Relaxed surfaces of ClTe2BrCu4 (I-42m)

Miller indices refer to the conventional cell with roughly a = 5.5 Å, c = 12.3 Å. A slab's termination, or an adsorbate's site, needn't be the most stable one. Unless it was free, the lattice is the bulk crystal's, which may come from another functional.

A (112) slab (3 Br, 3 Cl, 12 Cu and 6 Te atoms), relaxed in r2SCAN with the first 8 atoms held:
24
Lattice="7.3358 0 0 0 7.6818 0 0 0 21.7091" pbc="T T F"
Cl 3.314 0 10.402
Te 6.982 1.92 10.402
Br 3.314 3.841 10.402
Te 6.982 5.761 10.402
Cu 1.046 0 11.166
Cu 4.619 1.838 11.204
Cu 4.619 5.844 11.204
Cu 0.96 3.841 11.307
Br 5.107 0 7.177
Te 1.413 1.93 7.202
Te 1.413 5.752 7.202
Cl 5.12 3.841 7.287
Cu 6.368 1.979 7.922
Cu 2.871 3.841 7.862
Cu 6.368 5.703 7.922
Cu 2.786 0 7.969
Cu 6.137 0 12.241
Cu 6.012 3.841 12.204
Cu 2.942 1.978 13.387
Cu 2.942 5.704 13.387
Br 1.578 0 13.619
Cl 1.634 3.841 13.559
Te 5.357 1.918 13.732
Te 5.357 5.764 13.732

A (112) slab (3 Br, 3 Cl, 12 Cu and 6 Te atoms), relaxed in r2SCAN with the first 12 atoms held:
24
Lattice="7.3358 0 0 0 7.6818 0 0 0 21.7091" pbc="T T F"
Br 5.107 0 5.927
Te 1.413 1.93 5.952
Cl 5.12 3.841 6.037
Te 1.413 5.752 5.952
Cu 2.871 3.841 6.612
Cu 2.786 0 6.719
Cu 6.368 1.979 6.672
Cu 6.368 5.703 6.672
Cl 3.314 0 9.152
Te 6.982 1.92 9.152
Br 3.314 3.841 9.152
Te 6.982 5.761 9.152
Cu 1.149 0 10.067
Cu 4.514 1.844 10.093
Cu 4.514 5.838 10.093
Cu 1.082 3.841 10.158
Cu 6.156 0 10.945
Cu 6.079 3.841 10.91
Cu 2.993 1.978 12.235
Cu 2.993 5.704 12.235
Cl 1.684 3.841 12.413
Br 1.628 0 12.49
Te 5.434 1.926 12.488
Te 5.434 5.755 12.488

A (112) slab (3 Br, 3 Cl, 12 Cu and 6 Te atoms), relaxed in r2SCAN with the first 12 atoms held:
24
Lattice="7.3358 0 0 0 7.6818 0 0 0 21.7091" pbc="T T F"
Te 5.357 1.918 6.727
Te 5.357 5.764 6.727
Br 1.578 0 6.84
Cl 1.634 3.841 6.9
Cu 2.942 1.978 7.072
Cu 2.942 5.704 7.072
Cu 6.137 0 8.218
Cu 6.012 3.841 8.256
Cu 0.96 3.841 9.152
Cu 1.046 0 9.293
Cu 4.619 1.838 9.255
Cu 4.619 5.844 9.255
Cl 3.281 0 10.114
Br 3.281 3.841 10.113
Te 6.989 1.923 10.172
Te 6.989 5.759 10.172
Cu 2.77 0 12.533
Cu 6.345 1.979 12.641
Cu 2.849 3.841 12.648
Cu 6.345 5.703 12.641
Te 1.402 1.927 13.322
Cl 5.093 3.841 13.256
Te 1.402 5.755 13.322
Br 5.08 0 13.369

A (112) slab with H added as an adsorbate (3 Br, 3 Cl, 12 Cu, 1 H and 6 Te atoms), relaxed in r2SCAN with the first 12 atoms held:
25
Lattice="7.3358 0 0 0 7.6818 0 0 0 21.7091" pbc="T T F"
Te 5.357 1.918 6.727
Te 5.357 5.764 6.727
Br 1.578 0 6.84
Cl 1.634 3.841 6.9
Cu 2.942 1.978 7.072
Cu 2.942 5.704 7.072
Cu 6.137 0 8.218
Cu 6.012 3.841 8.256
Cu 0.96 3.841 9.152
Cu 1.046 0 9.293
Cu 4.619 1.838 9.255
Cu 4.619 5.844 9.255
Te 6.975 1.92 10.128
Br 3.283 3.844 10.183
Te 6.992 5.761 10.153
Cl 3.283 7.675 10.182
Cu 3.04 7.51 12.622
Cu 6.625 1.971 12.684
Cu 6.622 5.714 12.683
Cu 3.136 4.041 12.763
Te 1.755 1.945 13.273
Cl 5.37 3.842 13.305
Br 5.345 0.012 13.437
Te 1.593 5.769 13.611
H 1.829 1.862 14.937

A (112) slab with H added as an adsorbate (3 Br, 3 Cl, 12 Cu, 1 H and 6 Te atoms), relaxed in r2SCAN with the first 12 atoms held:
25
Lattice="7.3358 0 0 0 7.6818 0 0 0 21.7091" pbc="T T F"
Te 5.357 1.918 6.727
Te 5.357 5.764 6.727
Br 1.578 0 6.84
Cl 1.634 3.841 6.9
Cu 2.942 1.978 7.072
Cu 2.942 5.704 7.072
Cu 6.137 0 8.218
Cu 6.012 3.841 8.256
Cu 0.96 3.841 9.152
Cu 1.046 0 9.293
Cu 4.619 1.838 9.255
Cu 4.619 5.844 9.255
Br 3.28 3.841 10.114
Cl 3.275 0 10.155
Te 6.983 1.922 10.151
Te 6.983 5.76 10.151
Cu 2.996 3.841 12.606
Cu 6.535 2.013 12.67
Cu 6.535 5.668 12.67
H 1.406 0 12.802
Cu 2.923 0 12.766
Cl 5.221 3.841 13.252
Br 5.232 0 13.375
Te 1.54 2.046 13.533
Te 1.54 5.636 13.533

A (112) slab (3 Br, 3 Cl, 12 Cu and 6 Te atoms), relaxed in r2SCAN with the first 12 atoms held:
24
Lattice="7.3358 0 0 0 7.6818 0 0 0 21.7091" pbc="T T F"
Te 5.357 1.918 6.727
Te 5.357 5.764 6.727
Br 1.578 0 6.84
Cl 1.634 3.841 6.9
Cu 2.942 1.978 7.072
Cu 2.942 5.704 7.072
Cu 6.137 0 8.218
Cu 6.012 3.841 8.256
Cu 0.96 3.841 9.152
Cu 1.046 0 9.293
Cu 4.619 1.838 9.255
Cu 4.619 5.844 9.255
Cl 3.281 0.001 10.13
Br 3.28 3.841 10.127
Te 6.986 1.922 10.164
Te 6.985 5.76 10.161
Cu 2.829 0.001 12.579
Cu 6.461 1.98 12.671
Cu 2.919 3.847 12.683
Cu 6.459 5.709 12.666
Cl 5.181 3.843 13.244
Br 5.168 0.004 13.365
Te 1.492 1.935 13.426
Te 1.488 5.754 13.429

A (112) slab with O2H added as an adsorbate (3 Br, 3 Cl, 12 Cu, 1 H, 2 O and 6 Te atoms), relaxed in r2SCAN with the first 12 atoms held:
27
Lattice="7.3358 0 0 0 7.6818 0 0 0 21.7091" pbc="T T F"
Te 5.357 1.918 6.727
Te 5.357 5.764 6.727
Br 1.578 0 6.84
Cl 1.634 3.841 6.9
Cu 2.942 1.978 7.072
Cu 2.942 5.704 7.072
Cu 6.137 0 8.218
Cu 6.012 3.841 8.256
Cu 0.96 3.841 9.152
Cu 1.046 0 9.293
Cu 4.619 1.838 9.255
Cu 4.619 5.844 9.255
Cl 3.288 0.008 10.151
Te 6.988 1.921 10.156
Br 3.283 3.843 10.174
Te 6.988 5.761 10.162
Cu 2.96 0.139 12.544
Cu 6.544 1.977 12.677
Cu 3.053 3.734 12.724
Cu 6.553 5.725 12.72
Cl 5.289 3.847 13.299
Te 1.652 5.768 13.255
Br 5.254 0.005 13.419
Te 1.546 1.926 13.53
O 2.01 5.921 15.245
O 0.893 6.545 15.892
H 1.186 7.47 15.926

A (112) slab with O2H added as an adsorbate (3 Br, 3 Cl, 12 Cu, 1 H, 2 O and 6 Te atoms), relaxed in r2SCAN with the first 12 atoms held:
27
Lattice="7.3358 0 0 0 7.6818 0 0 0 21.7091" pbc="T T F"
Br 5.107 0 5.927
Te 1.413 1.93 5.952
Cl 5.12 3.841 6.037
Te 1.413 5.752 5.952
Cu 2.871 3.841 6.612
Cu 2.786 0 6.719
Cu 6.368 1.979 6.672
Cu 6.368 5.703 6.672
Cl 3.314 0 9.152
Te 6.982 1.92 9.152
Br 3.314 3.841 9.152
Te 6.982 5.761 9.152
Cu 1.175 0.007 10.133
Cu 4.515 1.851 10.076
Cu 1.064 3.834 10.075
Cu 4.451 5.828 10.191
Cu 6.064 3.853 10.882
Cu 6.156 7.678 10.883
Cl 1.564 3.927 12.283
Te 5.452 1.915 12.432
Br 1.822 0.129 12.536
Te 5.538 5.781 12.483
Cu 3.084 5.643 12.622
Cu 3.036 2.246 13.072
O 3.604 3.262 14.581
O 3.116 4.613 14.662
H 2.2 4.486 14.953
